Relaxed structures: I41/amd ZrSiO4(100) on P-3m1 CaZn2P2(0001)

2 cells of ZrSiO4(100) on 6 of CaZn2P2(0001), with [010] along [1-100]; the film is strained by +5.0% and +0.3% in the plane and −0.7% along its normal. The learned potential PET-MAD placed the film on the substrate, for up to three pairs of terminations. DFT then relaxed up to 6 Å on each side of the interface, with the rest of the substrate held and the rest of the film rigid, and the same atoms of each slab alone.

The strained slab of I41/amd ZrSiO4(100) alone (96 O, 24 Si and 24 Zr atoms), relaxed in r2SCAN+rVV10:
144
Lattice="0 6.9347 0 -12.0112 0 0 0 0 32" pbc="T T F"
O -7.502 2.454 6.657
O -1.496 2.454 6.657
O -6.504 5.921 6.657
O -0.498 5.921 6.657
O -8.872 0.206 7.682
O -2.866 0.206 7.682
O -11.139 1.235 7.682
O -5.134 1.235 7.682
Si -6.255 2.454 7.7
Si -0.25 2.454 7.7
O -11.139 3.673 7.682
O -5.134 3.673 7.683
O -8.872 4.702 7.683
O -2.866 4.703 7.682
Si -7.75 5.921 7.7
Si -1.744 5.921 7.7
Zr -9.182 2.454 7.843
Zr -3.176 2.454 7.843
Zr -10.829 5.921 7.843
Zr -4.824 5.922 7.843
O -7.27 2.454 9.032
O -1.264 2.454 9.032
O -6.736 5.922 9.032
O -0.73 5.922 9.032
O -9.65 2.455 9.88
O -3.644 2.455 9.88
O -10.361 5.923 9.88
O -4.356 5.923 9.88
O -8.182 0.24 11.083
O -2.176 0.24 11.083
O -11.829 1.204 11.084
O -5.824 1.204 11.084
Si -10.78 2.456 11.081
Zr -7.742 2.456 11.083
Si -4.774 2.456 11.081
Zr -1.737 2.456 11.083
O -11.83 3.707 11.082
O -5.825 3.707 11.082
O -8.181 4.671 11.082
O -2.175 4.671 11.082
Si -9.232 5.922 11.081
Zr -6.263 5.923 11.082
Si -3.226 5.922 11.081
Zr -0.257 5.923 11.082
O -9.681 2.459 12.29
O -3.675 2.459 12.29
O -10.33 5.92 12.29
O -4.325 5.92 12.29
O -7.33 2.456 13.154
O -1.324 2.456 13.154
O -6.676 5.923 13.152
O -0.671 5.923 13.152
O -8.834 0.239 14.361
O -2.829 0.239 14.361
O -11.177 1.204 14.359
O -5.171 1.204 14.359
Zr -9.25 2.457 14.36
Si -6.222 2.456 14.36
Zr -3.244 2.457 14.36
Si -0.216 2.456 14.36
O -11.18 3.711 14.36
O -5.175 3.711 14.36
O -8.833 4.67 14.361
O -2.827 4.67 14.361
Zr -10.761 5.923 14.36
Si -7.783 5.923 14.36
Zr -4.756 5.923 14.36
Si -1.778 5.923 14.36
O -7.328 2.452 15.568
O -1.322 2.452 15.568
O -6.678 5.927 15.569
O -0.672 5.927 15.569
O -9.679 2.456 16.431
O -3.673 2.456 16.431
O -10.333 5.924 16.432
O -4.327 5.924 16.432
O -8.177 0.244 17.639
O -2.172 0.244 17.639
O -11.836 1.202 17.64
O -5.83 1.202 17.64
Si -10.786 2.456 17.638
Zr -7.758 2.455 17.639
Si -4.781 2.456 17.638
Zr -1.753 2.455 17.639
O -11.837 3.707 17.639
O -5.831 3.707 17.639
O -8.174 4.671 17.638
O -2.168 4.671 17.638
Si -9.225 5.923 17.639
Zr -6.247 5.924 17.638
Si -3.219 5.923 17.639
Zr -0.241 5.924 17.638
O -9.681 2.459 18.847
O -3.675 2.459 18.847
O -10.33 5.92 18.846
O -4.325 5.92 18.846
O -7.33 2.456 19.71
O -1.324 2.456 19.71
O -6.676 5.923 19.709
O -0.671 5.923 19.709
O -8.827 0.238 20.912
O -2.822 0.238 20.912
O -11.184 1.204 20.912
O -5.179 1.204 20.912
Zr -9.27 2.457 20.917
Si -6.229 2.455 20.918
Zr -3.264 2.457 20.917
Si -0.224 2.455 20.918
O -11.185 3.706 20.914
O -5.179 3.706 20.914
O -8.827 4.67 20.914
O -2.821 4.67 20.914
Zr -10.741 5.923 20.917
Si -7.776 5.922 20.917
Zr -4.736 5.923 20.917
Si -1.771 5.922 20.917
O -7.356 2.454 22.122
O -1.35 2.454 22.122
O -6.651 5.923 22.123
O -0.645 5.923 22.123
O -9.737 2.453 22.967
O -3.731 2.453 22.967
O -10.272 5.921 22.966
O -4.267 5.921 22.966
Zr -7.833 2.452 24.154
Zr -1.827 2.452 24.154
Zr -6.174 5.921 24.153
Zr -0.169 5.921 24.153
O -8.139 0.208 24.323
O -2.134 0.208 24.323
O -11.873 1.23 24.323
O -5.867 1.23 24.323
Si -10.753 2.452 24.303
Si -4.747 2.452 24.303
O -11.871 3.674 24.321
O -5.865 3.674 24.321
O -8.138 4.698 24.322
O -2.132 4.698 24.322
Si -9.258 5.92 24.303
Si -3.252 5.92 24.303
O -9.51 2.453 25.348
O -3.505 2.453 25.348
O -10.502 5.92 25.345
O -4.496 5.92 25.345
